Relaxed structures: P21/c Ca3WO6(001) on Pnma CaZrO3(010)

1 cell of Ca3WO6(001) on 1 of CaZrO3(010), with [100] along [001]; the film is strained by +1.0% and −0.8% in the plane and +0.1% along its normal. The learned potential PET-MAD placed the film on the substrate, for up to three pairs of terminations. DFT then relaxed up to 6 Å on each side of the interface, with the rest of the substrate held and the rest of the film rigid, and the same atoms of each slab alone.

The interface (25 Ca, 60 O, 5 W and 10 Zr atoms), relaxed in r2SCAN+rVV10:
100
Lattice="5.572 0 0 0 5.7655 0 0 0 51.84" pbc="T T F"
O 3.321 2.58 6.641
O 5.037 5.459 6.641
Ca 2.929 0.346 6.819
Ca 5.432 3.229 6.82
O 1.045 1.763 8.16
O 1.741 4.645 8.158
Zr 0.021 0.01 8.576
Zr 2.767 2.892 8.576
O 3.823 1.065 8.999
O 4.538 3.946 8.996
O 0.596 0.247 10.618
Ca 5.514 2.579 10.624
O 2.19 3.131 10.618
Ca 2.843 5.461 10.624
O 3.882 1.151 12.148
O 4.475 4.034 12.148
Zr 0 0 12.602
Zr 2.786 2.883 12.602
O 1.096 1.732 13.057
O 1.69 4.615 13.057
Ca 2.711 0.302 14.602
O 3.383 2.644 14.602
Ca 0.075 3.185 14.602
O 4.975 5.527 14.602
O 1.096 1.732 16.148
O 1.69 4.615 16.148
Zr 0 0 16.602
Zr 2.786 2.883 16.602
O 3.882 1.151 17.056
O 4.475 4.034 17.056
O 0.597 0.239 18.601
Ca 5.497 2.581 18.601
O 2.189 3.122 18.601
Ca 2.861 5.464 18.601
O 3.884 1.146 20.134
O 4.475 4.034 20.14
Zr 2.79 2.881 20.604
Zr 5.571 5.763 20.592
O 1.099 1.724 21.06
O 1.683 4.61 21.052
Ca 2.702 0.305 22.584
O 3.404 2.629 22.582
Ca 0.081 3.175 22.598
O 4.962 5.527 22.606
O 1.105 1.71 24.143
O 1.688 4.623 24.104
Zr 2.788 2.882 24.61
Zr 5.569 5.755 24.571
O 3.908 1.149 25.089
O 4.498 4.034 25.05
O 2.144 3.18 26.491
Ca 5.537 2.579 26.567
Ca 2.873 5.424 26.607
O 0.598 0.242 26.682
O 4.029 1.007 28.149
O 4.69 4.149 28.072
Ca 2.815 2.89 28.571
W 0.011 5.759 28.57
O 1.613 4.79 28.965
O 0.951 1.604 29.076
O 4.969 5.483 30.358
Ca 2.734 0.34 30.502
Ca 0.121 3.215 30.576
O 3.479 2.575 30.751
O 1.896 4.481 31.966
O 1.26 1.876 32.13
Ca 0.048 0.009 32.535
W 2.834 2.892 32.534
O 4.407 3.908 32.942
O 3.769 1.3 33.1
O 2.2 3.202 34.329
Ca 5.544 2.566 34.48
Ca 2.934 5.447 34.577
O 0.707 0.321 34.728
O 4.712 4.184 35.953
O 4.072 1.026 36.114
W 0.074 0.009 36.522
Ca 2.86 2.892 36.523
O 1.65 4.761 36.927
O 1.009 1.6 37.094
O 5.012 5.463 38.317
Ca 2.784 0.335 38.468
Ca 0.175 3.219 38.566
O 3.519 2.582 38.716
O 1.946 4.481 39.942
O 1.309 1.876 40.106
Ca 0.089 0.025 40.448
W 2.865 2.874 40.526
O 3.832 1.298 41.034
O 4.427 3.95 40.97
O 2.263 3.124 42.335
Ca 5.511 2.659 42.526
O 0.894 0.398 42.566
Ca 3.087 5.377 42.58
O 4.247 1.113 43.923
O 4.636 4.299 44.059
W 0.283 0.02 44.236
Ca 2.818 2.721 44.638
O 1.632 4.64 44.67
O 0.95 1.397 45.205

The strained slab of P21/c Ca3WO6(001) alone (15 Ca, 30 O and 5 W atoms), relaxed in r2SCAN+rVV10:
50
Lattice="5.572 0 0 0 5.7655 0 0 0 32" pbc="T T F"
O 2.229 3.222 6.615
O 0.507 0.31 6.931
Ca 0.219 2.589 6.944
Ca 2.649 5.322 6.976
O 4.68 4.125 8.232
O 3.897 0.919 8.398
W 5.527 0.001 8.729
Ca 2.838 2.865 8.733
O 1.591 4.799 9.114
O 0.868 1.665 9.21
O 4.973 5.481 10.556
Ca 2.736 0.333 10.684
Ca 0.118 3.227 10.788
O 3.472 2.575 10.936
O 1.898 4.478 12.154
O 1.261 1.873 12.318
Ca 0.049 0.006 12.723
W 2.836 2.889 12.722
O 4.408 3.905 13.131
O 3.77 1.297 13.289
O 2.202 3.199 14.518
Ca 5.545 2.563 14.669
Ca 2.936 5.444 14.765
O 0.708 0.318 14.916
O 4.713 4.181 16.141
O 4.074 1.023 16.303
W 0.075 0.006 16.711
Ca 2.861 2.889 16.711
O 1.651 4.758 17.115
O 1.011 1.597 17.283
O 5.013 5.46 18.505
Ca 2.786 0.332 18.656
Ca 0.176 3.216 18.755
O 3.52 2.579 18.904
O 1.947 4.478 20.131
O 1.311 1.873 20.294
Ca 0.09 0.022 20.636
W 2.867 2.871 20.715
O 3.833 1.295 21.222
O 4.428 3.947 21.158
O 2.264 3.121 22.523
Ca 5.513 2.656 22.715
O 0.896 0.395 22.755
Ca 3.088 5.374 22.768
O 4.248 1.11 24.112
O 4.637 4.295 24.247
W 0.284 0.017 24.425
Ca 2.819 2.718 24.826
O 1.633 4.636 24.858
O 0.952 1.393 25.393

The interface (25 Ca, 60 O, 5 W and 10 Zr atoms), relaxed in r2SCAN+rVV10:
100
Lattice="5.572 0 0 0 5.7655 0 0 0 51.84" pbc="T T F"
O 3.847 1.101 6.75
O 4.512 3.982 6.748
Zr 5.446 0.007 7.173
Zr 2.91 2.891 7.173
O 1.19 1.575 7.529
O 1.596 4.459 7.529
Ca 2.647 0.253 8.968
Ca 0.138 3.135 8.969
O 3.409 2.646 9.085
O 4.949 5.529 9.085
O 1.104 1.714 10.608
O 1.682 4.597 10.608
Zr 2.782 2.864 11.092
Zr 0.004 5.747 11.093
O 3.882 1.151 11.537
O 4.475 4.034 11.537
O 0.597 0.239 13.082
Ca 5.497 2.581 13.082
O 2.189 3.122 13.082
Ca 2.861 5.464 13.082
O 3.882 1.151 14.627
O 4.475 4.034 14.627
Zr 0 0 15.082
Zr 2.786 2.883 15.082
O 1.096 1.732 15.536
O 1.69 4.615 15.536
Ca 2.711 0.302 17.081
O 3.383 2.644 17.081
Ca 0.075 3.185 17.081
O 4.975 5.527 17.081
O 1.096 1.732 18.627
O 1.69 4.615 18.627
Zr 0 0 19.081
Zr 2.786 2.883 19.081
O 3.882 1.151 19.535
O 4.475 4.034 19.535
O 0.612 0.25 21.064
Ca 5.492 2.574 21.066
O 2.18 3.118 21.089
Ca 2.861 5.473 21.079
O 3.887 1.166 22.627
O 4.478 4.016 22.591
Zr 2.784 2.89 23.056
Zr 0.001 5.763 23.091
O 1.713 4.613 23.529
O 1.119 1.732 23.568
Ca 2.752 0.299 25.047
O 4.931 5.465 24.973
Ca 0.083 3.219 25.084
O 3.381 2.638 25.163
O 1.239 1.871 26.628
O 1.902 4.497 26.554
W 2.79 2.883 27.053
Ca 0.028 5.751 27.054
O 4.389 3.857 27.453
O 3.737 1.275 27.55
O 2.173 3.157 28.839
Ca 5.506 2.533 28.988
Ca 2.907 5.425 29.043
O 0.694 0.298 29.237
O 4.667 4.163 30.444
O 4.04 1.01 30.584
Ca 2.82 2.871 31.022
W 0.035 5.752 31.015
O 1.596 4.727 31.438
O 0.962 1.585 31.584
O 4.964 5.448 32.806
Ca 2.737 0.32 32.957
Ca 0.127 3.204 33.056
O 3.471 2.567 33.206
O 1.898 4.466 34.432
O 1.262 1.861 34.596
W 2.836 2.877 35
Ca 0.049 5.76 35.001
O 4.409 3.893 35.408
O 3.771 1.285 35.567
O 2.202 3.187 36.795
Ca 5.546 2.551 36.946
Ca 2.936 5.432 37.043
O 0.708 0.306 37.194
O 4.714 4.17 38.419
O 4.074 1.011 38.581
Ca 2.862 2.877 38.989
W 0.076 5.76 38.989
O 1.652 4.746 39.393
O 1.011 1.585 39.56
O 5.013 5.444 40.771
Ca 2.793 0.333 40.936
Ca 0.177 3.203 41.031
O 3.506 2.592 41.152
O 2.052 4.545 42.519
O 1.323 1.909 42.606
W 2.965 2.873 42.982
Ca 0.075 5.739 42.977
O 4.597 3.787 43.304
O 3.8 1.224 43.464
Ca 0.279 2.44 44.739
O 2.432 3.176 44.788
Ca 2.69 5.467 44.761
O 0.674 0.327 45.104

The strained slab of P21/c Ca3WO6(001) alone (15 Ca, 30 O and 5 W atoms), relaxed in r2SCAN+rVV10:
50
Lattice="5.572 0 0 0 5.7655 0 0 0 32" pbc="T T F"
O 1.957 4.272 6.622
O 1.282 1.739 7.144
Ca 0.084 5.593 7.169
W 2.63 2.887 7.575
O 3.851 1.399 7.758
O 4.239 3.975 7.885
Ca 5.403 2.475 9.231
O 2.026 3.252 9.249
Ca 2.975 5.519 9.282
O 0.654 0.214 9.472
O 4.053 1.049 10.84
O 4.646 4.165 10.766
W 0.044 5.738 11.283
Ca 2.82 2.894 11.364
O 1.596 4.743 11.738
O 0.958 1.582 11.865
O 4.961 5.446 13.087
Ca 2.733 0.317 13.238
Ca 0.124 3.202 13.337
O 3.467 2.565 13.486
O 1.895 4.464 14.713
O 1.258 1.859 14.877
W 2.832 2.874 15.281
Ca 0.046 5.757 15.281
O 4.405 3.891 15.689
O 3.767 1.283 15.847
O 2.199 3.185 17.076
Ca 5.542 2.549 17.227
Ca 2.933 5.43 17.323
O 0.705 0.303 17.475
O 4.71 4.167 18.7
O 4.071 1.009 18.861
Ca 2.858 2.875 19.27
W 0.072 5.758 19.269
O 1.648 4.744 19.674
O 1.008 1.582 19.841
O 5.01 5.442 21.052
Ca 2.79 0.331 21.216
Ca 0.173 3.2 21.312
O 3.502 2.59 21.432
O 2.049 4.543 22.799
O 1.319 1.907 22.887
W 2.961 2.871 23.263
Ca 0.071 5.736 23.258
O 4.593 3.785 23.584
O 3.797 1.222 23.745
Ca 0.275 2.438 25.02
Ca 2.686 5.465 25.042
O 2.428 3.174 25.069
O 0.671 0.325 25.385

The interface (25 Ca, 60 O, 5 W and 10 Zr atoms), relaxed in r2SCAN+rVV10:
100
Lattice="5.572 0 0 0 5.7655 0 0 0 53.76" pbc="T T F"
O 3.847 1.101 7.448
O 4.512 3.982 7.446
Zr 5.446 0.007 7.871
Zr 2.91 2.891 7.871
O 1.19 1.575 8.227
O 1.596 4.459 8.227
Ca 2.647 0.253 9.666
Ca 0.138 3.135 9.668
O 3.409 2.646 9.783
O 4.949 5.529 9.783
O 1.104 1.714 11.307
O 1.682 4.597 11.307
Zr 2.782 2.864 11.791
Zr 0.004 5.747 11.792
O 3.882 1.151 12.235
O 4.475 4.034 12.235
O 0.597 0.239 13.78
Ca 5.497 2.581 13.78
O 2.189 3.122 13.78
Ca 2.861 5.464 13.78
O 3.882 1.151 15.326
O 4.475 4.034 15.326
Zr 0 0 15.78
Zr 2.786 2.883 15.78
O 1.096 1.732 16.234
O 1.69 4.615 16.234
Ca 2.711 0.302 17.78
O 3.383 2.644 17.78
Ca 0.075 3.185 17.78
O 4.975 5.527 17.78
O 1.096 1.732 19.325
O 1.69 4.615 19.325
Zr 0 0 19.779
Zr 2.786 2.883 19.779
O 3.882 1.151 20.233
O 4.475 4.034 20.233
O 0.604 0.248 21.771
Ca 5.503 2.583 21.76
O 2.187 3.118 21.774
Ca 2.85 5.461 21.759
O 3.865 1.125 23.322
O 4.495 4.003 23.345
Zr 0.002 0.013 23.785
Zr 2.788 2.889 23.791
O 1.089 1.73 24.25
O 1.686 4.601 24.198
Ca 2.813 0.316 25.589
Ca 5.55 3.232 25.623
O 3.357 2.629 25.777
O 5.009 5.498 25.754
O 2.146 5.415 27.559
Ca 0.05 0.279 27.842
O 0.518 2.596 27.826
Ca 2.742 3.261 27.86
O 4.611 4.455 29.17
O 3.954 1.844 29.281
W 5.519 2.852 29.677
Ca 2.767 5.737 29.665
O 1.544 3.834 30.087
O 0.885 1.229 30.182
O 4.907 3.133 31.476
Ca 2.679 2.506 31.624
Ca 0.068 5.391 31.707
O 3.421 0.269 31.868
O 1.841 4.13 33.084
O 1.205 0.97 33.248
Ca 5.564 2.837 33.652
W 2.779 5.72 33.652
O 4.352 4.704 34.06
O 3.713 1.546 34.218
O 2.145 5.409 35.447
Ca 5.489 0.28 35.598
Ca 2.879 3.165 35.694
O 0.651 2.525 35.846
O 4.657 4.427 37.071
O 4.017 1.82 37.232
W 0.018 2.837 37.64
Ca 2.805 5.719 37.641
O 1.595 3.851 38.045
O 0.954 1.247 38.212
O 4.957 3.149 39.434
Ca 2.729 2.512 39.585
Ca 0.12 5.392 39.684
O 3.463 0.264 39.834
O 1.891 4.13 41.06
O 1.254 0.97 41.224
Ca 0.034 2.821 41.566
W 2.81 5.737 41.644
O 4.372 4.661 42.088
O 3.777 1.548 42.151
O 2.208 5.488 43.453
Ca 5.456 0.188 43.644
O 0.839 2.448 43.684
Ca 3.031 3.235 43.698
O 4.192 1.733 45.041
O 4.581 4.313 45.176
W 0.228 2.826 45.354
Ca 2.763 0.125 45.756
O 1.576 3.972 45.787
O 0.895 1.45 46.323
